Relaxed structures: Pm-3m Ti3AlN(100) on P6/mmm NdGa2(10-12)

2 cells of Ti3AlN(100) on 1 of NdGa2(10-12), with [010] along [1-210]; the film is strained by +3.4% and +3.0% in the plane and −2.7% along its normal. The learned potential PET-MAD placed the film on the substrate, for up to three pairs of terminations. DFT then relaxed up to 6 Å on each side of the interface, with the rest of the substrate held and the rest of the film rigid, and the same atoms of each slab alone.

The interface (6 Al, 14 Ga, 6 N, 7 Nd and 18 Ti atoms), relaxed in r2SCAN+rVV10:
51
Lattice="4.232 0 0 0 8.4945 0 0 0 38.4" pbc="T T F"
Nd 2.104 3.291 7.353
Ga 2.11 8.429 7.921
Ga 4.224 1.223 8.137
Nd 4.227 6.535 8.994
Ga 4.225 3.324 9.57
Ga 2.109 4.403 10.248
Nd 2.117 1.216 10.96
Ga 2.108 6.524 11.486
Ga 4.224 7.556 12.149
Nd 0 4.339 12.843
Ga 0 1.146 13.461
Ga 2.116 2.2 14.078
Nd 2.115 7.494 14.67
Ga 2.117 4.275 15.355
Ga 0.001 5.42 15.837
Nd 0.002 2.156 16.565
Ga 0.001 7.541 17.08
Ga 2.117 8.474 17.89
Nd 2.119 5.428 18.362
Ga 2.12 2.198 18.959
Ga 0.004 3.639 19.38
Ti 2.122 7.93 20.703
N 2.123 1.486 20.941
N 2.122 5.874 20.853
Ti 0.006 1.546 21.111
Ti 0.006 5.789 21.083
Ti 2.122 3.687 21.288
Al 0.007 7.925 22.935
Ti 2.123 1.4 23.006
Al 0.007 3.688 23.018
Ti 2.123 5.961 22.966
Ti 0.007 1.499 24.948
Ti 2.123 3.689 24.868
Ti 0.008 5.866 24.946
N 2.124 1.567 24.983
N 2.124 5.803 24.969
Ti 2.123 7.927 25.062
Ti 2.123 1.56 26.975
Al 0.008 3.684 26.96
Ti 2.123 5.807 26.975
Al 0.008 7.931 26.96
Ti 0.005 1.557 28.942
Ti 2.123 3.682 28.938
Ti 0.005 5.805 28.942
Ti 2.123 7.93 28.938
N 2.123 1.559 28.978
N 2.123 5.806 28.978
Al 0.007 3.684 30.822
Al 0.007 7.931 30.822
Ti 2.119 1.559 30.915
Ti 2.119 5.806 30.915

The slab of P6/mmm NdGa2(10-12) alone (14 Ga and 7 Nd atoms), relaxed in r2SCAN+rVV10:
21
Lattice="4.232 0 0 0 8.4945 0 0 0 25.6" pbc="T T F"
Nd 2.104 3.291 6.8
Ga 2.11 8.429 7.368
Ga 4.224 1.223 7.584
Nd 4.227 6.535 8.44
Ga 4.225 3.324 9.016
Ga 2.109 4.403 9.694
Nd 2.117 1.216 10.406
Ga 2.108 6.524 10.932
Ga 4.224 7.556 11.596
Nd 0 4.339 12.29
Ga 0 1.146 12.907
Ga 2.116 2.2 13.524
Nd 2.114 7.47 14.092
Ga 2.115 4.341 14.732
Ga 4.231 5.385 15.419
Nd 0 2.133 15.93
Ga 4.231 7.561 16.557
Ga 2.115 0.144 17.197
Nd 2.116 5.485 17.845
Ga 2.115 2.461 18.143
Ga 4.232 3.655 18.756

The strained slab of Pm-3m Ti3AlN(100) alone (6 Al, 6 N and 18 Ti atoms), relaxed in r2SCAN+rVV10:
30
Lattice="4.232 0 0 0 8.4945 0 0 0 24" pbc="T T F"
N 2.133 1.526 6.977
N 2.133 5.773 6.977
Ti 0.017 1.527 7.296
Ti 2.133 3.65 7.297
Ti 0.017 5.774 7.296
Ti 2.133 7.897 7.297
Ti 2.133 1.527 9.096
Al 0.017 3.651 9.085
Ti 2.133 5.774 9.096
Al 0.017 7.898 9.085
Ti 0.017 1.527 11.082
N 2.133 1.53 11.075
Ti 2.134 3.653 11.084
Ti 0.017 5.774 11.082
N 2.133 5.777 11.075
Ti 2.134 7.9 11.084
Ti 2.133 1.528 13.081
Al 0.018 3.652 13.067
Ti 2.133 5.776 13.081
Al 0.018 7.899 13.067
Ti 0.015 1.526 15.048
Ti 2.133 3.651 15.045
Ti 0.015 5.773 15.048
Ti 2.133 7.898 15.045
N 2.134 1.527 15.084
N 2.134 5.774 15.084
Al 0.018 3.652 16.928
Al 0.018 7.899 16.928
Ti 2.129 1.527 17.021
Ti 2.129 5.774 17.021

The interface (6 Al, 14 Ga, 6 N, 7 Nd and 18 Ti atoms), relaxed in r2SCAN+rVV10:
51
Lattice="4.232 0 0 0 8.4945 0 0 0 38.4" pbc="T T F"
Nd 2.104 3.291 7.393
Ga 2.11 8.429 7.961
Ga 4.224 1.223 8.177
Nd 4.227 6.535 9.034
Ga 4.225 3.324 9.61
Ga 2.109 4.403 10.287
Nd 2.117 1.216 10.999
Ga 2.108 6.524 11.525
Ga 4.224 7.556 12.189
Nd 0 4.339 12.883
Ga 0 1.146 13.5
Ga 2.116 2.2 14.118
Nd 2.115 7.518 14.76
Ga 2.116 4.334 15.283
Ga 0.001 5.391 15.937
Nd 0.001 2.141 16.567
Ga 0 7.574 17.15
Ga 2.116 8.384 18.236
Nd 2.118 5.321 18.267
Ga 2.117 2.27 18.69
Ga 0.002 3.503 19.5
Ti 0.004 1.043 20.711
Ti 0.003 5.812 20.84
Al 2.12 7.654 20.88
Al 2.119 3.428 21.002
N 0.004 1.272 22.702
Ti 0.004 3.393 22.727
Ti 2.12 1.243 22.819
N 0.004 5.528 22.775
Ti 2.12 5.579 22.818
Ti 0.004 7.663 22.895
Ti 0.004 1.31 24.741
Al 2.12 3.397 24.754
Ti 0.004 5.481 24.761
Al 2.121 7.65 24.787
Ti 2.119 1.267 26.735
Ti 0.006 3.397 26.735
Ti 2.119 5.514 26.735
Ti 0.006 7.644 26.735
N 0.005 1.273 26.76
N 0.005 5.52 26.76
Ti 0.003 1.272 28.743
Ti 0.003 5.519 28.743
Al 2.121 3.395 28.75
Al 2.121 7.643 28.75
Ti 2.119 1.27 30.549
Ti 0.003 3.39 30.547
Ti 2.119 5.517 30.549
Ti 0.003 7.638 30.547
N 0.006 1.267 30.866
N 0.006 5.514 30.866

The strained slab of Pm-3m Ti3AlN(100) alone (6 Al, 6 N and 18 Ti atoms), relaxed in r2SCAN+rVV10:
30
Lattice="4.232 0 0 0 8.4945 0 0 0 24" pbc="T T F"
Ti 0.016 1.231 6.949
Ti 0.016 5.475 6.949
Al 2.132 3.357 7.014
Al 2.132 7.604 7.015
N 0.016 1.235 8.895
N 0.016 5.482 8.895
Ti 2.132 1.233 8.971
Ti 0.016 3.358 8.976
Ti 2.132 5.48 8.971
Ti 0.016 7.606 8.975
Ti 0.016 1.234 10.903
Al 2.132 3.358 10.918
Ti 0.015 5.482 10.903
Al 2.132 7.606 10.918
N 0.016 1.238 12.916
Ti 2.13 1.231 12.891
Ti 0.017 3.361 12.891
N 0.016 5.485 12.916
Ti 2.13 5.478 12.891
Ti 0.017 7.609 12.891
Ti 0.014 1.236 14.899
Al 2.132 3.36 14.906
Ti 0.014 5.483 14.899
Al 2.132 7.607 14.906
Ti 2.13 1.234 16.705
Ti 0.014 3.355 16.703
Ti 2.13 5.482 16.705
Ti 0.014 7.602 16.703
N 0.018 1.232 17.022
N 0.018 5.479 17.022

The interface (6 Al, 14 Ga, 6 N, 7 Nd and 18 Ti atoms), relaxed in r2SCAN+rVV10:
51
Lattice="4.232 0 0 0 8.4945 0 0 0 38.4" pbc="T T F"
Ga 2.111 8.278 7.323
Ga 4.227 0.938 7.868
Nd 4.231 6.347 8.055
Ga 4.229 3.207 8.885
Ga 2.112 4.297 9.52
Nd 2.119 1.252 10.14
Ga 2.113 6.59 10.424
Ga 4.228 7.535 11.288
Nd 0.004 4.41 11.954
Ga 0 1.146 12.623
Ga 2.116 2.2 13.241
Nd 2.116 7.501 13.858
Ga 2.118 4.343 14.445
Ga 0.002 5.337 15.124
Nd 0.001 2.18 15.65
Ga 0.002 7.436 16.278
Ga 2.118 0.029 16.864
Ga 2.118 2.3 17.937
Nd 2.119 5.425 18.215
Ga 0.002 3.199 18.994
Nd 0.002 0.061 19.055
Ti 2.119 2.868 20.784
N 2.119 5.105 20.863
N 2.119 0.76 20.978
Ti 0.003 5.11 20.972
Ti 2.119 7.221 21.362
Ti 0.003 0.911 21.538
Ti 2.119 4.935 22.997
Ti 2.119 1.137 23.075
Al 0.003 3.068 23.052
Al 0.003 7.122 23.078
Ti 2.119 7.224 24.897
Ti 0.004 0.938 24.974
N 2.12 0.858 25.045
N 2.12 5.119 25.014
Ti 0.004 5.076 25.059
Ti 2.119 3.014 25.182
Ti 2.119 0.862 27.04
Al 0.004 2.986 27.026
Ti 2.119 5.11 27.04
Al 0.004 7.233 27.026
Ti 0.001 0.86 29.008
N 2.119 0.861 29.043
Ti 2.119 2.985 29.004
Ti 0.001 5.107 29.008
N 2.119 5.108 29.043
Ti 2.119 7.232 29.004
Al 0.003 2.986 30.887
Al 0.003 7.233 30.887
Ti 2.115 0.861 30.98
Ti 2.115 5.108 30.98

The slab of P6/mmm NdGa2(10-12) alone (14 Ga and 7 Nd atoms), relaxed in r2SCAN+rVV10:
21
Lattice="4.232 0 0 0 8.4945 0 0 0 25.6" pbc="T T F"
Ga 2.111 8.278 6.801
Ga 4.227 0.938 7.346
Nd 4.231 6.347 7.533
Ga 4.229 3.207 8.363
Ga 2.112 4.297 8.997
Nd 2.119 1.252 9.618
Ga 2.113 6.59 9.902
Ga 4.228 7.535 10.766
Nd 0.004 4.41 11.432
Ga 0 1.146 12.101
Ga 2.116 2.2 12.719
Nd 2.116 7.501 13.336
Ga 2.116 4.334 13.899
Ga 0 5.32 14.631
Nd 0.002 2.158 15.15
Ga 0 7.482 15.81
Ga 2.116 0.069 16.494
Nd 2.116 5.346 17.028
Ga 2.117 2.18 17.94
Ga 0.001 3.48 18.129
Nd 0.001 0.11 18.682
